Relaxed structures: Pm-3m LuMg(100) on Fm-3m Cu(111)

6 cells of LuMg(100) on 15 of Cu(111), with [001] along [10-1]; the film is strained by +2.1% and −1.8% in the plane and +0.0% along its normal. The learned potential PET-MAD placed the film on the substrate, for up to three pairs of terminations. DFT then relaxed up to 6 Å on each side of the interface, with the rest of the substrate held and the rest of the film rigid, and the same atoms of each slab alone.

The interface (90 Cu, 24 Lu and 24 Mg atoms), relaxed in r2SCAN+rVV10:
138
Lattice="-7.5718 0 0 3.7859 -10.929 0 0 0 38.4" pbc="T T F"
Cu -2.523 -10.205 6.519
Cu 0.001 -10.205 6.519
Cu 2.524 -10.205 6.519
Cu -3.785 -8.019 6.519
Cu -1.261 -8.019 6.519
Cu 1.262 -8.019 6.519
Cu -5.047 -5.834 6.519
Cu -2.523 -5.834 6.519
Cu 0.001 -5.834 6.519
Cu -3.785 -3.648 6.519
Cu -1.261 -3.648 6.519
Cu 1.262 -3.648 6.519
Cu -5.047 -1.462 6.519
Cu -2.523 -1.462 6.519
Cu 0.001 -1.462 6.519
Cu -3.786 -9.477 8.546
Cu -1.262 -9.477 8.546
Cu 1.262 -9.477 8.546
Cu -2.524 -7.291 8.546
Cu 0 -7.291 8.546
Cu 2.524 -7.291 8.546
Cu -3.786 -5.106 8.546
Cu -1.262 -5.106 8.546
Cu 1.262 -5.106 8.546
Cu -5.048 -2.92 8.546
Cu -2.524 -2.92 8.546
Cu 0 -2.92 8.546
Cu -6.31 -0.734 8.546
Cu -3.786 -0.734 8.546
Cu -1.262 -0.734 8.546
Cu -3.781 -10.927 10.579
Cu -1.257 -10.927 10.579
Cu 1.267 -10.927 10.579
Cu -2.519 -8.741 10.579
Cu 0.005 -8.741 10.579
Cu 2.529 -8.741 10.579
Cu -3.781 -6.555 10.579
Cu -1.257 -6.555 10.579
Cu 1.267 -6.555 10.579
Cu -5.043 -4.369 10.579
Cu -2.519 -4.369 10.579
Cu 0.005 -4.369 10.579
Cu -6.305 -2.184 10.579
Cu -3.781 -2.184 10.579
Cu -1.257 -2.184 10.579
Cu -2.523 -10.207 12.626
Cu 0.008 -10.205 12.626
Cu 2.526 -10.191 12.626
Cu -5.043 -5.851 12.624
Cu -2.529 -5.846 12.611
Cu 0.016 -5.847 12.61
Cu -3.779 -3.643 12.633
Cu -1.261 -3.627 12.624
Cu 1.263 -3.645 12.631
Cu -5.043 -1.468 12.644
Cu -2.53 -1.453 12.622
Cu 0.017 -1.455 12.619
Cu -3.774 -8.009 12.655
Cu -1.26 -8.008 12.667
Cu 1.257 -8.009 12.655
Cu -1.253 -9.505 14.646
Cu -3.793 -5.132 14.637
Cu -1.25 -5.134 14.558
Cu 1.291 -5.135 14.634
Cu -1.249 -0.757 14.621
Cu -3.781 -9.474 14.67
Cu 1.276 -9.474 14.671
Cu 2.535 -7.323 14.748
Cu -5.04 -2.947 14.707
Cu -2.514 -2.887 14.689
Cu 0 -2.89 14.686
Cu -6.283 -0.755 14.695
Cu -3.795 -0.751 14.698
Cu -2.504 -7.278 14.768
Cu -0.007 -7.278 14.77
Cu -2.461 -4.437 16.517
Cu -0.032 -4.439 16.514
Cu -2.466 -0.059 16.623
Cu -0.032 -0.058 16.619
Cu -2.486 -8.836 16.697
Cu -0.012 -8.841 16.696
Cu -3.787 -6.557 16.835
Cu 1.282 -6.558 16.836
Cu -5.037 -4.422 16.78
Cu -6.306 -2.274 16.848
Cu -3.771 -2.275 16.845
Cu 2.535 -8.813 16.945
Cu -5.039 -0.061 16.871
Cu -1.253 -6.561 17.244
Cu -1.254 -2.305 17.377
Lu -3.152 -4.312 18.963
Lu 0.637 -4.315 18.964
Lu -6.924 -0.677 19.033
Lu -3.168 -0.675 19.032
Lu -3.166 -7.953 19.064
Lu 0.651 -7.953 19.064
Mg -1.259 -6.121 20.912
Mg -1.26 -2.5 20.879
Mg -1.26 -9.781 20.983
Mg 2.526 -9.78 20.974
Mg -5.044 -6.101 20.973
Mg -5.046 -2.515 20.963
Lu -3.151 -7.943 22.758
Lu 0.632 -7.944 22.756
Lu -3.139 -4.306 22.753
Lu 0.621 -4.306 22.753
Lu -6.943 -0.68 22.753
Lu -3.149 -0.679 22.752
Mg -1.26 -9.774 24.586
Mg 2.526 -9.774 24.586
Mg -5.046 -6.131 24.586
Mg -1.26 -6.131 24.586
Mg -5.046 -2.488 24.586
Mg -1.26 -2.488 24.586
Lu -3.153 -7.952 26.44
Lu 0.633 -7.952 26.44
Lu -3.153 -4.309 26.44
Lu 0.633 -4.309 26.44
Lu -6.939 -0.666 26.44
Lu -3.153 -0.666 26.44
Mg -1.258 -9.776 28.251
Mg 2.528 -9.776 28.251
Mg -5.044 -6.133 28.251
Mg -1.258 -6.133 28.251
Mg -5.044 -2.49 28.251
Mg -1.258 -2.49 28.251
Lu -3.151 -7.952 30.098
Lu 0.635 -7.952 30.098
Lu -3.151 -4.309 30.098
Lu 0.635 -4.309 30.098
Lu -6.937 -0.667 30.098
Lu -3.151 -0.667 30.098
Mg -1.259 -9.777 31.995
Mg 2.527 -9.777 31.995
Mg -5.045 -6.134 31.995
Mg -1.259 -6.134 31.995
Mg -5.045 -2.491 31.995
Mg -1.259 -2.491 31.995

The strained slab of Pm-3m LuMg(100) alone (24 Lu and 24 Mg atoms), relaxed in r2SCAN+rVV10:
48
Lattice="-7.5718 0 0 3.7859 -10.929 0 0 0 25.92" pbc="T T F"
Lu -3.157 -7.951 6.524
Lu 0.629 -7.951 6.524
Lu -3.157 -4.308 6.524
Lu 0.629 -4.308 6.524
Lu -6.943 -0.665 6.524
Lu -3.157 -0.665 6.524
Mg -1.264 -9.773 8.294
Mg 2.522 -9.773 8.294
Mg -5.05 -6.13 8.294
Mg -1.264 -6.13 8.294
Mg -5.05 -2.487 8.294
Mg -1.264 -2.487 8.294
Lu -3.157 -7.952 10.129
Lu 0.629 -7.952 10.129
Lu -3.157 -4.309 10.129
Lu 0.629 -4.309 10.129
Lu -6.943 -0.666 10.129
Lu -3.157 -0.666 10.129
Mg -1.265 -9.774 11.988
Mg 2.521 -9.774 11.988
Mg -5.051 -6.131 11.988
Mg -1.265 -6.131 11.988
Mg -5.051 -2.488 11.988
Mg -1.265 -2.488 11.988
Lu -3.158 -7.952 13.842
Lu 0.628 -7.952 13.842
Lu -3.158 -4.309 13.842
Lu 0.628 -4.309 13.842
Lu -6.944 -0.666 13.842
Lu -3.158 -0.666 13.842
Mg -1.263 -9.776 15.654
Mg 2.523 -9.776 15.654
Mg -5.049 -6.133 15.654
Mg -1.263 -6.133 15.654
Mg -5.049 -2.49 15.654
Mg -1.263 -2.49 15.654
Lu -3.156 -7.953 17.501
Lu 0.63 -7.953 17.501
Lu -3.156 -4.31 17.501
Lu 0.63 -4.31 17.501
Lu -6.942 -0.667 17.501
Lu -3.156 -0.667 17.501
Mg -1.264 -9.777 19.397
Mg 2.522 -9.777 19.397
Mg -5.05 -6.134 19.397
Mg -1.264 -6.134 19.397
Mg -5.05 -2.491 19.397
Mg -1.264 -2.491 19.397

The interface (90 Cu, 24 Lu and 24 Mg atoms), relaxed in r2SCAN+rVV10:
138
Lattice="-7.5718 0 0 3.7859 -10.929 0 0 0 38.4" pbc="T T F"
Cu -2.523 -10.205 6.68
Cu 0.001 -10.205 6.68
Cu 2.524 -10.205 6.68
Cu -3.785 -8.019 6.68
Cu -1.261 -8.019 6.68
Cu 1.262 -8.019 6.68
Cu -5.047 -5.834 6.68
Cu -2.523 -5.834 6.68
Cu 0.001 -5.834 6.68
Cu -3.785 -3.648 6.68
Cu -1.261 -3.648 6.68
Cu 1.262 -3.648 6.68
Cu -5.047 -1.462 6.68
Cu -2.523 -1.462 6.68
Cu 0.001 -1.462 6.68
Cu -3.786 -9.477 8.708
Cu -1.262 -9.477 8.708
Cu 1.262 -9.477 8.708
Cu -2.524 -7.291 8.708
Cu 0 -7.291 8.708
Cu 2.524 -7.291 8.708
Cu -3.786 -5.106 8.708
Cu -1.262 -5.106 8.708
Cu 1.262 -5.106 8.708
Cu -5.048 -2.92 8.708
Cu -2.524 -2.92 8.708
Cu 0 -2.92 8.708
Cu -6.31 -0.734 8.708
Cu -3.786 -0.734 8.708
Cu -1.262 -0.734 8.708
Cu -3.781 -10.927 10.74
Cu -1.257 -10.927 10.74
Cu 1.267 -10.927 10.74
Cu -2.519 -8.741 10.74
Cu 0.005 -8.741 10.74
Cu 2.529 -8.741 10.74
Cu -3.781 -6.555 10.74
Cu -1.257 -6.555 10.74
Cu 1.267 -6.555 10.74
Cu -5.043 -4.369 10.74
Cu -2.519 -4.369 10.74
Cu 0.005 -4.369 10.74
Cu -6.305 -2.184 10.74
Cu -3.781 -2.184 10.74
Cu -1.257 -2.184 10.74
Cu -2.533 -10.213 12.767
Cu 0.011 -10.21 12.765
Cu 2.527 -10.21 12.786
Cu -3.784 -8.013 12.786
Cu -1.262 -8.004 12.777
Cu 1.26 -8.011 12.787
Cu -5.045 -5.829 12.802
Cu -2.531 -5.823 12.789
Cu 0.007 -5.823 12.786
Cu -3.78 -3.647 12.779
Cu -1.261 -3.642 12.786
Cu 1.258 -3.648 12.78
Cu -5.047 -1.45 12.807
Cu 0.003 -1.452 12.804
Cu -2.528 -1.449 12.806
Cu -1.258 -9.517 14.735
Cu -3.789 -9.491 14.806
Cu 1.282 -9.496 14.801
Cu -2.508 -7.271 14.84
Cu -0.008 -7.27 14.839
Cu 2.529 -7.303 14.846
Cu -1.257 -5.133 14.829
Cu -5.043 -2.955 14.791
Cu -2.503 -2.914 14.822
Cu -0.007 -2.914 14.822
Cu -3.787 -5.116 14.866
Cu 1.276 -5.122 14.861
Cu -6.295 -0.725 14.895
Cu -3.794 -0.72 14.899
Cu -1.257 -0.74 14.894
Cu -2.439 -8.796 16.706
Cu -0.058 -8.799 16.691
Cu -2.472 -4.367 16.817
Cu -0.028 -4.361 16.805
Cu -6.262 -2.27 16.807
Cu -3.812 -2.276 16.799
Cu 2.529 -8.781 16.883
Cu -3.76 -6.649 16.928
Cu 1.252 -6.648 16.933
Cu -3.764 -10.903 16.952
Cu 1.259 -10.909 16.959
Cu -5.044 -4.46 17.001
Cu -1.254 -2.174 16.997
Cu -1.251 -6.593 17.294
Cu -5.042 -0.054 17.318
Mg -3.318 -8.765 18.958
Mg 0.754 -8.766 18.956
Mg -3.261 -5.184 19.011
Mg 0.697 -5.183 19.01
Mg -7.041 -1.47 19.01
Mg -3.092 -1.472 19.011
Lu -1.28 -10.584 20.77
Lu -1.283 -6.978 20.785
Lu -5.067 -3.297 20.831
Lu -1.285 -3.346 20.827
Lu 2.5 -10.593 20.891
Lu -5.071 -6.968 20.914
Mg -3.164 -5.138 22.639
Mg 0.596 -5.137 22.64
Mg -6.953 -1.493 22.632
Mg -3.187 -1.495 22.634
Mg -3.146 -8.784 22.651
Mg 0.577 -8.786 22.653
Lu -1.283 -10.604 24.463
Lu 2.503 -10.604 24.463
Lu -5.069 -6.961 24.463
Lu -1.283 -6.961 24.463
Lu -5.069 -3.318 24.463
Lu -1.283 -3.318 24.463
Mg -3.176 -8.782 26.317
Mg 0.61 -8.782 26.317
Mg -3.176 -5.139 26.317
Mg 0.61 -5.139 26.317
Mg -6.962 -1.496 26.317
Mg -3.176 -1.496 26.317
Lu -1.285 -10.601 28.14
Lu 2.501 -10.601 28.14
Lu -5.071 -6.958 28.14
Lu -1.285 -6.958 28.14
Lu -5.071 -3.315 28.14
Lu -1.285 -3.315 28.14
Mg -3.173 -8.778 29.963
Mg 0.612 -8.778 29.963
Mg -3.173 -5.135 29.963
Mg 0.612 -5.135 29.963
Mg -6.959 -1.492 29.963
Mg -3.173 -1.492 29.963
Lu -1.279 -10.6 31.783
Lu 2.507 -10.6 31.783
Lu -5.065 -6.957 31.783
Lu -1.279 -6.957 31.783
Lu -5.065 -3.314 31.783
Lu -1.279 -3.314 31.783

The strained slab of Pm-3m LuMg(100) alone (24 Lu and 24 Mg atoms), relaxed in r2SCAN+rVV10:
48
Lattice="-7.5718 0 0 3.7859 -10.929 0 0 0 25.92" pbc="T T F"
Mg -3.183 -8.78 6.447
Mg 0.603 -8.78 6.447
Mg -3.183 -5.137 6.447
Mg 0.603 -5.137 6.447
Mg -6.969 -1.494 6.447
Mg -3.183 -1.494 6.447
Lu -1.29 -10.601 8.399
Lu 2.496 -10.601 8.399
Lu -5.076 -6.958 8.399
Lu -1.29 -6.958 8.399
Lu -5.076 -3.315 8.399
Lu -1.29 -3.315 8.399
Mg -3.183 -8.78 10.26
Mg 0.603 -8.78 10.26
Mg -3.183 -5.137 10.26
Mg 0.603 -5.137 10.26
Mg -6.969 -1.494 10.26
Mg -3.183 -1.494 10.26
Lu -1.291 -10.601 12.079
Lu 2.495 -10.601 12.079
Lu -5.077 -6.958 12.079
Lu -1.291 -6.958 12.079
Lu -5.077 -3.315 12.079
Lu -1.291 -3.315 12.079
Mg -3.184 -8.779 13.933
Mg 0.602 -8.779 13.933
Mg -3.184 -5.136 13.933
Mg 0.602 -5.136 13.933
Mg -6.97 -1.493 13.933
Mg -3.184 -1.493 13.933
Lu -1.293 -10.598 15.755
Lu 2.493 -10.598 15.755
Lu -5.079 -6.955 15.755
Lu -1.293 -6.955 15.755
Lu -5.079 -3.312 15.755
Lu -1.293 -3.312 15.755
Mg -3.181 -8.775 17.578
Mg 0.605 -8.775 17.578
Mg -3.181 -5.133 17.578
Mg 0.605 -5.133 17.578
Mg -6.967 -1.49 17.578
Mg -3.181 -1.49 17.578
Lu -1.286 -10.597 19.398
Lu 2.5 -10.597 19.398
Lu -5.072 -6.954 19.398
Lu -1.286 -6.954 19.398
Lu -5.072 -3.311 19.398
Lu -1.286 -3.311 19.398
